Relaxed structures from a DFT study of the aqueous cleavage of the Ga-O bond of Ga(OH)2(H2O)-OGa(OH)2(H2O) (a cluster model of Ga2O3) by H2O2 (keeping its O-O bond); 3 further explicit waters

They can include metastable forms and fragments. Learned potentials proposed many of the starting structures.

The reactants' complex (2 Ga, 16 H and 12 O atoms, singlet), relaxed in B3LYP-D4 in a continuum of water:
30
pbc="F F F"
O 0.984 2.126 2.199
Ga 1.078 1.178 0.643
O 2.611 1.172 -0.378
O -0.233 1.861 -0.596
O 0.547 -0.582 1.047
Ga -1.22 -1.242 1.359
O -2.18 0.134 2.149
O -1.871 -1.588 -0.343
O -1.095 -2.81 2.316
O 2.372 0.177 -2.813
O 1.627 -1.045 -2.64
O -0.837 -0.098 -2.214
O -2.379 2.356 0.735
O 2.081 -2.285 -0.236
H 1.291 3.038 2.086
H 3.367 0.789 0.092
H -1.105 2.111 -0.125
H -0.481 1.178 -1.298
H -1.905 0.304 3.063
H -2.823 -1.764 -0.36
H 1.147 -1.26 0.606
H -0.863 -2.647 3.242
H 2.478 0.521 -1.873
H 0.684 -0.725 -2.547
H -1.439 0.038 -2.961
H -1.312 -0.695 -1.552
H -2.365 1.526 1.299
H -3.192 2.303 0.21
H 3.012 -2.204 0.022
H 2.021 -1.867 -1.131

The products' complex (2 Ga, 16 H and 12 O atoms, singlet), relaxed in B3LYP-D4 in a continuum of water:
30
pbc="F F F"
O 0.578 0.068 -4.378
Ga -0.204 0.267 -2.731
O 0.669 1.578 -1.743
O 0.127 -1.32 -1.681
O -2.03 0.558 -2.664
Ga -1.511 0.338 1.139
O -1.416 -1.341 0.346
O -1.575 0.093 2.965
O 0.098 1.311 0.718
O -2.942 1.316 0.446
O -2.511 2.2 -0.629
O 2.516 -1.445 -0.613
O 2.119 -0.051 1.725
O 0.646 -1.334 3.557
H 0.025 -0.455 -4.978
H 0.512 2.475 -2.075
H -0.497 -1.374 -0.863
H -0.19 -0.806 3.444
H -1.152 -2.027 0.978
H -1.642 0.93 3.449
H 0.909 0.867 1.112
H 0.306 1.461 -0.285
H -2.551 -0.258 -2.703
H -2.399 1.573 -1.403
H 1.067 -1.373 -1.313
H 3.177 -0.965 -1.135
H 2.858 0.43 2.128
H 1.67 -0.551 2.464
H 0.902 -1.218 4.485
H 2.445 -0.945 0.238

An intermediate (2 Ga, 16 H and 12 O atoms, singlet), relaxed in B3LYP-D4 in a continuum of water:
30
pbc="F F F"
O -2.012 -0.229 -2.04
Ga -1.352 0.584 -0.533
O -1.909 2.212 0.107
O -1.689 -0.747 0.81
O 0.515 0.821 -0.658
Ga 1.694 0.971 0.835
O 2.037 -0.792 1.254
O 3.102 2.083 0.45
O -0.332 -2.36 -2.264
O 0.63 1.773 2.172
O 0.119 3.047 1.686
O -1.339 0.29 3.157
O 1.691 -0.576 -2.553
O 0.123 -2.54 0.495
H -1.95 0.336 -2.825
H -2.796 2.188 0.497
H -1.013 -1.517 0.74
H -1.619 -0.374 1.753
H 2.722 -0.924 1.926
H 3.744 1.653 -0.134
H -1.043 -1.666 -2.274
H -0.626 -3.07 -2.853
H 0.949 0.331 -1.422
H -0.683 2.777 1.155
H -2.069 0.863 3.44
H -0.611 0.907 2.86
H 1.036 -1.316 -2.6
H 1.675 -0.164 -3.43
H 0.1 -2.58 -0.487
H 0.906 -1.98 0.739

An intermediate (2 Ga, 16 H and 12 O atoms, singlet), relaxed in B3LYP-D4 in a continuum of water:
30
pbc="F F F"
O -1.792 -1.844 -1.427
Ga -1.329 -0.874 0.07
O -1.725 0.949 0
O -1.945 -1.5 1.701
O 0.576 -0.886 0.059
Ga 1.743 0.413 0.753
O 3.032 -0.441 1.716
O 2.102 1.603 -0.588
O -0.386 -0.607 -3.44
O 0.631 1.314 2.108
O -0.259 2.34 1.64
O -0.692 -0.166 3.566
O 1.594 -1.905 -2.129
O -0.173 1.841 -2.127
H -2.749 -1.981 -1.493
H -2.673 1.137 0.07
H -1.881 -2.464 1.782
H -1.224 -0.724 2.911
H 3.754 0.154 1.967
H 2.585 2.388 -0.286
H -1.009 -1.059 -2.819
H -0.287 0.296 -3.049
H 0.976 -1.323 -0.76
H -0.883 1.838 1.014
H 0.05 0.687 2.776
H -1.339 0.328 4.093
H 0.975 -1.429 -2.746
H 2.47 -1.527 -2.298
H 0.685 1.827 -1.639
H -0.828 1.615 -1.427
